Relaxed crystal structures

MgGa2Se4 (I-42m), relaxed in HSE06+D3:
{"group": "I-42m", "cell": {"a": 5.411, "c": 11.495}, "sites": [["Mg", "2a", 0, 0, 0], ["Ga", "4d", 0, 0.5, 0.25], ["Se", "8i", 0.2746, 0.2746, 0.1233]]}

BeGa2Se4 (I-4), relaxed in HSE06+D3:
{"group": "I-4", "cell": {"a": 5.284, "c": 10.678}, "sites": [["Be", "2a", 0, 0, 0], ["Ga", "2b", 0, 0, 0.5], ["Ga", "2c", 0, 0.5, 0.25], ["Se", "8g", 0.2461, 0.2829, 0.6275]]}

LiGaSe2 (I-42d), relaxed in HSE06+D3:
{"group": "I-42d", "cell": {"a": 5.738, "c": 10.725}, "sites": [["Li", "4a", 0, 0, 0], ["Ga", "4b", 0, 0, 0.5], ["Se", "8d", 0.2616, 0.25, 0.125]]}

MgGa2Se4 (P-42m), relaxed in HSE06+D3:
{"group": "P-42m", "cell": {"a": 5.415, "c": 5.772}, "sites": [["Mg", "1a", 0, 0, 0], ["Ga", "2f", 0.5, 0, 0.5], ["Se", "4n", 0.2721, 0.2721, 0.2474]]}

BeGa2Se4 (P-42m), relaxed in HSE06+D3:
{"group": "P-42m", "cell": {"a": 5.331, "c": 5.229}, "sites": [["Be", "1a", 0, 0, 0], ["Ga", "2f", 0.5, 0, 0.5], ["Se", "4n", 0.2562, 0.2562, 0.2164]]}

MgGa2Se4 (R-3m), relaxed in HSE06+D3:
{"group": "R-3m", "cell": {"a": 3.847, "c": 37.9}, "sites": [["Mg", "3a", 0, 0, 0], ["Ga", "6c", 0, 0, 0.236], ["Se", "6c", 0, 0, 0.2965], ["Se", "6c", 0, 0, 0.1258]]}

MgGa2Se4 (P-3m1), relaxed in HSE06+D3:
{"group": "P-3m1", "cell": {"a": 3.85, "c": 12.616}, "sites": [["Mg", "1b", 0, 0, 0.5], ["Ga", "2d", "1/3", "2/3", 0.2078], ["Se", "2d", "1/3", "2/3", 0.3897], ["Se", "2d", "1/3", "2/3", 0.8773]]}
